Relaxed surfaces of ZnBeO2 (Pna21)

Miller indices refer to the conventional cell with roughly a = 5.0 Å, b = 6.1 Å, c = 4.7 Å. A slab's termination, or an adsorbate's site, needn't be the most stable one. Unless it was free, the lattice is the bulk crystal's, which may come from another functional.

A (110) slab (12 Be, 24 O and 12 Zn atoms), relaxed in r2SCAN+rVV10 with the first 19 atoms held:
48
Lattice="4.7718 0 0 0 7.7945 0 0 0 25.1109" pbc="T T F"
O 4.018 6.763 10.456
O 1.632 3.197 10.847
Be 4.768 3.396 10.812
Be 2.382 1.795 11.228
O 4.018 1.994 11.193
O 1.632 6.222 11.584
Be 4.768 6.154 11.775
O 4.335 4.559 11.929
Zn 2.368 4.487 12.123
Zn 4.754 1.173 12.813
O 1.949 1.376 12.775
O 4.335 7.061 13.108
Zn 2.368 7.264 13.069
Zn 4.754 3.95 13.759
O 1.949 3.878 13.954
Be 2.382 2.283 14.108
O 4.018 2.215 14.298
O 1.632 6.443 14.69
Be 4.768 6.642 14.655
O 1.567 7.704 7.067
Be 0.079 0.025 7.293
O 3.956 6.589 7.413
Be 2.453 6.614 7.639
O 1.591 3.023 7.772
Zn 2.371 1.328 8.08
O 4.33 1.342 8.075
Be 0.175 2.786 8.208
Zn 4.751 5.693 8.916
O 1.936 5.914 8.969
Zn 2.37 4.011 9.194
O 4.322 3.8 9.252
Zn 0.004 0.682 9.965
O 1.961 0.648 10.076
Be 2.382 6.855 10.283
Be 2.394 5.055 15.046
O 4.023 5.229 15.059
O 1.635 1.707 15.445
Be 4.768 1.625 15.644
O 4.346 0.027 15.765
Zn 2.391 7.776 15.938
O 1.935 4.632 16.663
Zn 2.513 2.795 16.762
Zn 4.754 4.375 16.799
O 4.351 2.482 16.942
Zn 0.065 7.127 17.552
Be 2.545 5.75 17.657
O 1.931 7.159 17.706
O 3.978 5.556 18.097

A (320) slab (32 Be, 64 O and 32 Zn atoms), relaxed in r2SCAN+rVV10:
128
Lattice="4.7718 0 0 0 20.5004 0 0 0 24.6207" pbc="T T F"
O 1.576 19.988 7.001
O 4.304 18.337 7.092
O 1.56 4.398 7.176
O 4.324 13.055 7.186
Zn 2.436 18.337 7.234
O 3.949 3.222 7.282
Zn 2.471 13.332 7.305
O 1.96 15.179 7.261
Be 0.064 4.464 7.418
O 3.964 8.051 7.391
Zn 0.074 9.706 7.352
O 1.943 9.778 7.388
Zn 0.116 14.841 7.389
Be 0.14 19.719 7.406
Be 2.446 3.211 7.513
Be 2.478 8.342 7.527
O 4.327 5.601 8.433
O 1.612 7.344 8.384
Zn 2.354 0.338 8.535
Zn 2.36 5.554 8.489
Be 4.743 7.197 8.505
O 4.316 0.125 8.596
Zn 4.737 2.044 8.584
Be 2.381 10.702 8.648
O 1.634 12.151 8.58
Be 4.762 12.322 8.569
O 1.93 2.252 8.677
O 4.024 10.871 8.677
Be 2.376 15.778 8.727
Zn 4.76 17.433 8.738
O 4.008 15.651 8.916
O 1.947 17.358 8.887
O 1.619 14.93 9.936
O 4.327 13.226 9.951
Zn 4.754 4.631 10.13
O 4.319 7.842 10.052
Zn 2.351 8.051 10.1
O 1.942 9.991 10.141
Zn 2.357 13.125 10.135
Be 4.757 14.818 10.124
O 1.623 19.759 10.059
Be 4.762 19.952 10.091
Be 2.381 2.936 10.154
O 1.954 4.549 10.249
Zn 4.741 9.773 10.159
Be 2.375 18.312 10.198
O 4.009 18.509 10.212
O 4.019 2.82 10.295
O 1.627 2.101 11.33
O 4.329 0.396 11.379
Zn 2.359 0.291 11.543
Be 4.762 1.993 11.491
O 1.614 6.919 11.49
Be 4.751 7.125 11.483
Be 2.371 5.467 11.573
O 4.005 5.677 11.599
Be 2.368 10.605 11.632
Zn 4.742 12.307 11.631
O 4.321 15.472 11.589
Zn 2.355 15.686 11.582
Zn 4.747 17.402 11.645
O 1.939 17.611 11.644
O 4.004 10.502 11.814
O 1.935 12.195 11.811
O 4.321 8.055 12.809
O 1.618 9.748 12.807
O 4.325 2.639 12.977
Zn 2.361 2.847 12.976
Zn 4.741 4.564 13.039
O 1.935 4.778 13.032
Zn 2.356 7.942 12.989
Be 4.754 9.644 12.988
O 1.619 14.572 13.022
Be 4.757 14.783 13.047
Be 2.365 13.125 13.137
O 4 13.33 13.131
Be 2.376 18.257 13.13
Zn 4.745 19.958 13.078
O 1.943 19.854 13.242
O 4.013 18.149 13.29
O 1.633 17.43 14.326
O 1.623 1.741 14.408
Be 4.761 1.937 14.423
O 4.34 15.701 14.372
Be 2.376 0.298 14.53
Be 2.371 5.431 14.497
Zn 4.743 7.124 14.486
O 4.328 10.259 14.479
Zn 2.355 10.476 14.462
Zn 4.737 12.199 14.521
Zn 2.368 15.618 14.491
Be 4.767 17.313 14.466
O 4.009 0.49 14.561
O 1.933 12.408 14.569
O 4.005 5.319 14.685
O 1.941 7.023 14.669
O 4.333 2.892 15.733
O 1.622 4.599 15.705
Zn 2.374 2.817 15.882
Be 4.762 4.472 15.894
O 1.638 9.379 15.944
O 4.316 17.997 15.944
O 4.02 8.099 16.041
Be 4.767 9.548 15.973
Zn 2.351 18.206 16.037
O 1.93 20.125 16.024
Be 2.377 7.928 16.052
Be 2.357 13.053 16.116
Zn 4.746 14.696 16.132
Zn 4.74 19.912 16.086
O 3.998 12.906 16.236
O 1.942 14.649 16.188
Be 0.092 11.908 17.093
Be 0.06 17.039 17.108
Be 2.526 0.53 17.215
Zn 2.502 5.409 17.231
O 4.329 10.471 17.232
O 1.578 12.199 17.23
Be 2.45 15.785 17.202
Zn 0.085 6.917 17.315
Zn 2.46 10.543 17.269
O 1.563 17.027 17.339
Zn 0.05 1.912 17.387
O 4.346 5.07 17.36
O 1.938 7.195 17.435
O 3.946 15.851 17.445
O 1.918 1.913 17.528
O 3.962 0.262 17.62

A (120) slab (20 Be, 40 O and 20 Zn atoms), relaxed in r2SCAN+rVV10:
80
Lattice="4.7718 0 0 0 11.6902 0 0 0 25.5061" pbc="T T F"
O 1.592 11.61 7.009
O 1.958 3.128 7.158
O 1.565 8.488 7.308
Zn 0.132 2.9 7.432
Zn 0.108 5.897 7.437
O 1.959 5.85 7.46
Be 0.105 8.727 7.526
Be 0.183 11.569 7.501
Zn 2.371 1.403 7.894
Zn 2.366 10.108 7.882
O 4.322 10.168 7.871
Be 2.371 4.413 8.031
Be 2.343 7.302 8.014
O 3.994 7.515 7.969
O 4.31 1.189 8.115
O 4.023 4.384 8.265
O 1.617 4.256 9.556
O 1.933 7.433 9.709
O 1.616 1.152 9.799
Be 4.768 1.331 9.765
Be 4.768 4.254 9.764
Zn 4.748 7.257 9.847
O 1.949 10.178 9.946
Zn 4.77 10.194 9.861
O 4.321 2.794 10.396
O 4.004 0.141 10.559
Zn 2.348 2.776 10.582
Zn 2.343 5.731 10.585
Be 2.357 8.734 10.632
Be 2.361 11.643 10.609
O 4.313 5.546 10.696
O 3.996 8.726 10.867
O 1.607 8.593 12.096
O 1.928 0.073 12.231
Zn 4.736 2.825 12.337
Be 4.749 5.664 12.308
Be 4.749 8.585 12.322
O 1.61 5.493 12.399
Zn 4.737 11.583 12.372
O 1.931 2.824 12.528
O 4.317 7.13 12.978
O 3.996 4.461 13.107
Zn 2.351 10.062 13.134
Be 2.363 1.369 13.184
Be 2.364 4.29 13.199
Zn 2.35 7.129 13.169
O 4.314 9.881 13.275
O 3.993 1.362 13.411
O 1.61 1.228 14.639
O 1.927 4.408 14.81
Be 4.743 1.221 14.874
Zn 4.728 4.223 14.921
Zn 4.734 7.178 14.924
O 1.618 9.813 14.947
Be 4.747 10.001 14.897
O 1.935 7.16 15.11
Zn 2.384 11.451 15.645
O 4.335 11.466 15.56
Zn 2.362 2.697 15.659
Be 2.382 5.7 15.742
Be 2.382 8.623 15.741
O 4.002 8.802 15.707
O 4.319 2.521 15.797
O 4.003 5.698 15.95
O 1.638 5.57 17.241
O 1.924 8.765 17.391
O 1.608 2.439 17.537
Be 4.729 2.652 17.492
Be 4.757 5.541 17.475
Zn 4.757 8.551 17.612
O 1.936 11.477 17.635
Zn 4.752 11.536 17.624
Be 2.491 1.227 17.981
O 4.345 4.105 18.046
Be 2.569 10.075 18.005
Zn 2.494 4.057 18.069
Zn 2.518 7.054 18.074
O 3.951 1.466 18.198
O 4.344 6.826 18.348
O 3.978 10.034 18.497

A (210) slab (40 Be, 80 O and 40 Zn atoms), relaxed in r2SCAN+rVV10:
160
Lattice="4.7718 0 0 0 25.8539 0 0 0 25.6038" pbc="T T F"
O 3.961 23.507 6.992
O 1.571 24.673 7.037
Be 2.461 23.456 7.222
Be 0.074 24.718 7.285
O 3.973 2.441 7.676
O 3.961 15.231 7.699
Be 2.487 2.713 7.847
Zn 0.081 4.092 7.839
O 1.951 4.156 7.882
Be 2.475 15.486 7.864
Zn 0.058 16.883 7.855
O 1.93 16.928 7.899
O 4.327 20.273 8.001
O 4.333 7.454 8.073
Zn 4.736 22.135 8.105
Zn 2.479 7.708 8.224
Zn 2.468 20.464 8.157
O 1.935 22.334 8.222
O 1.968 9.546 8.395
O 4.336 25.733 8.417
Zn 0.119 9.208 8.492
O 4.313 12.687 8.544
Zn 2.369 25.682 8.467
O 1.621 1.617 8.575
O 1.614 14.373 8.592
Be 4.75 1.458 8.681
Zn 2.444 12.64 8.737
Be 4.729 14.224 8.692
Be 2.389 4.931 9.24
Be 2.373 17.75 9.228
O 4.032 5.098 9.288
O 1.642 6.378 9.345
O 4.013 17.943 9.265
O 1.621 19.203 9.301
Be 4.754 19.414 9.29
Be 4.77 6.555 9.353
Be 2.387 22.872 9.811
Be 2.384 9.967 9.92
O 4.016 22.739 9.93
Zn 4.753 24.549 9.981
O 4.016 9.839 10.1
Zn 4.758 11.662 10.092
O 1.955 24.456 10.083
O 4.325 1.918 10.288
O 1.943 11.519 10.256
O 4.314 14.791 10.346
Zn 2.357 2.119 10.367
Zn 2.342 14.983 10.398
Zn 4.747 3.825 10.627
O 1.95 4.041 10.635
Zn 4.731 16.695 10.627
O 1.936 16.899 10.632
O 4.319 20.186 10.743
O 4.332 7.293 10.833
Zn 2.351 20.061 10.93
O 1.626 21.89 10.865
Zn 2.361 7.167 11.006
O 1.626 8.984 11.021
Be 4.753 21.767 11.014
Be 4.761 8.86 11.194
Be 2.375 25.219 11.511
O 1.619 0.819 11.601
Be 4.755 1.028 11.62
O 4.008 25.43 11.559
Be 2.373 12.292 11.677
O 3.999 12.496 11.71
O 1.609 13.739 11.696
Be 4.741 13.95 11.708
Be 2.375 4.475 12.188
Be 2.363 17.378 12.17
O 3.998 17.267 12.343
Zn 4.735 19.082 12.309
O 4.011 4.354 12.356
Zn 4.745 6.173 12.388
O 1.927 18.943 12.483
O 1.94 6.034 12.556
O 4.322 22.246 12.572
Zn 2.356 22.446 12.6
O 4.325 9.325 12.731
Zn 2.357 9.533 12.749
Zn 4.743 24.15 12.855
O 1.939 24.358 12.873
O 4.326 1.795 13.048
Zn 4.742 11.238 13.003
O 1.937 11.437 13.032
O 4.313 14.74 13.121
Zn 2.359 1.657 13.216
O 1.625 3.476 13.248
Zn 2.349 14.602 13.295
O 1.612 16.416 13.261
Be 4.761 3.355 13.416
Be 4.749 16.305 13.433
Be 2.355 19.734 13.896
O 3.994 19.944 13.908
O 1.613 21.187 13.894
Be 4.759 21.391 13.926
Be 2.37 6.802 13.984
O 4.005 7.01 14.003
O 1.622 8.253 14.045
Be 4.761 8.465 14.093
Be 2.376 24.823 14.41
Zn 4.747 0.663 14.598
Be 2.368 11.917 14.59
O 4.012 24.699 14.583
O 4.012 11.794 14.739
Zn 4.737 13.622 14.674
O 1.946 0.536 14.77
O 1.933 13.497 14.861
O 4.336 3.789 14.969
Zn 2.361 4.004 14.977
O 4.322 16.785 14.972
Zn 2.345 16.989 14.976
Zn 4.743 5.711 15.237
Zn 4.728 18.701 15.206
O 1.939 5.912 15.316
O 1.928 18.892 15.257
O 4.329 22.164 15.348
O 4.341 9.228 15.52
Zn 2.372 22.021 15.512
O 1.63 23.844 15.504
Zn 2.367 9.135 15.623
O 1.63 10.945 15.674
Be 4.77 23.716 15.684
Be 0.002 10.811 15.793
Be 2.384 1.274 16.251
O 4.028 1.452 16.259
O 1.646 2.732 16.316
Be 2.368 14.269 16.313
O 4.007 14.48 16.303
O 1.627 15.74 16.339
Be 0.003 2.899 16.364
Be 4.759 15.933 16.376
Be 2.365 6.371 16.923
Be 2.343 19.46 16.912
Zn 0.058 21.043 16.867
O 4.007 6.212 17.029
O 4 19.31 17.012
Zn 4.755 8.002 17.136
O 1.927 20.997 17.06
Zn 2.505 24.475 17.112
O 1.95 7.95 17.186
O 4.354 24.137 17.209
Zn 0.093 0.121 17.38
O 4.321 11.349 17.382
Zn 0.082 13.219 17.447
O 1.948 0.376 17.531
Zn 2.35 11.548 17.499
O 1.941 13.41 17.603
O 4.337 3.673 17.722
Zn 2.444 16.8 17.749
O 4.316 16.755 17.704
Be 0.089 18.198 17.739
Zn 2.467 3.738 17.765
Be 0.101 5.116 17.756
O 1.587 5.389 17.928
O 1.575 18.452 17.904
Be 2.46 8.965 18.319
Be 0.075 10.227 18.382
O 3.956 9.01 18.566
O 1.575 10.177 18.611

A (110) slab (24 Be, 48 O and 24 Zn atoms), relaxed in r2SCAN+rVV10:
96
Lattice="4.7718 0 0 0 15.5889 0 0 0 25.8007" pbc="T T F"
O 1.962 13.666 6.963
Zn 0.129 13.357 7.16
O 4.323 11.573 7.315
Zn 2.473 11.885 7.39
Zn 0.071 8.354 8.127
Zn 0.101 0.627 8.178
O 1.955 0.58 8.171
O 1.941 8.419 8.153
Be 2.376 14.624 8.23
O 4.023 14.516 8.446
O 3.965 6.733 8.486
Be 2.477 7.036 8.565
Be 4.761 11.141 8.814
O 1.564 3.148 8.894
O 1.629 10.973 8.867
Be 2.341 1.785 9.165
O 3.993 1.997 9.19
Be 0.095 3.299 9.174
Be 2.377 9.571 9.213
O 4.019 9.744 9.209
O 1.614 6.219 9.597
O 1.62 13.968 9.621
Be 4.746 6.124 9.747
Be 4.763 13.9 9.823
Zn 2.359 4.451 10.024
O 4.322 4.538 9.975
O 4.321 12.315 9.981
Zn 2.35 12.25 10.188
O 1.935 1.363 10.817
O 1.94 9.161 10.812
Zn 4.744 1.156 10.895
Zn 4.741 8.96 10.872
O 4.318 7.047 11.143
Zn 2.35 7.247 11.133
O 4.315 14.84 11.124
Zn 2.341 15.051 11.072
Zn 4.758 3.977 11.829
Zn 4.735 11.731 11.821
O 1.944 3.893 11.954
O 1.932 11.657 12.017
Be 2.362 2.297 12.118
Be 2.367 10.059 12.147
O 4.004 2.234 12.326
O 4.001 9.991 12.347
O 1.604 6.432 12.726
Be 4.746 6.652 12.705
O 1.613 14.236 12.719
Be 4.751 14.43 12.686
Be 2.36 5.031 13.095
O 3.99 5.251 13.075
Be 2.365 12.842 13.115
O 3.999 13.036 13.082
O 1.615 1.692 13.454
O 1.618 9.449 13.475
Be 4.753 1.624 13.654
Be 4.748 9.386 13.682
O 4.318 0.026 13.784
O 4.33 7.79 13.846
Zn 2.372 7.706 13.972
Zn 2.349 15.541 13.98
Zn 4.736 4.436 14.667
O 1.932 4.636 14.658
Zn 4.727 12.221 14.729
O 1.929 12.432 14.677
Zn 2.356 2.723 14.929
Zn 2.358 10.527 14.906
O 4.326 2.522 14.988
O 4.321 10.32 14.984
Zn 4.736 15.022 15.613
O 1.936 7.145 15.826
Zn 4.745 7.232 15.777
O 1.935 14.957 15.819
Be 2.377 13.372 15.977
Be 2.36 5.559 16.054
O 4 5.464 16.204
O 4.006 13.303 16.18
O 1.633 1.939 16.592
Be 4.763 2.112 16.588
Be 2.481 8.384 16.627
O 1.607 9.686 16.61
Be 4.727 9.898 16.636
O 4.015 0.711 16.933
O 3.95 8.535 16.907
Be 2.375 0.542 16.986
Be 0.091 4.647 17.236
O 1.579 4.95 17.315
O 1.637 12.756 17.355
O 4.327 3.264 17.648
Zn 2.487 11.056 17.623
O 4.341 11.103 17.63
Be 4.762 12.648 17.571
Zn 2.457 3.329 17.673
Zn 0.087 15.387 18.411
O 1.937 0.11 18.486
Zn 2.515 13.915 18.64
O 4.348 13.606 18.837
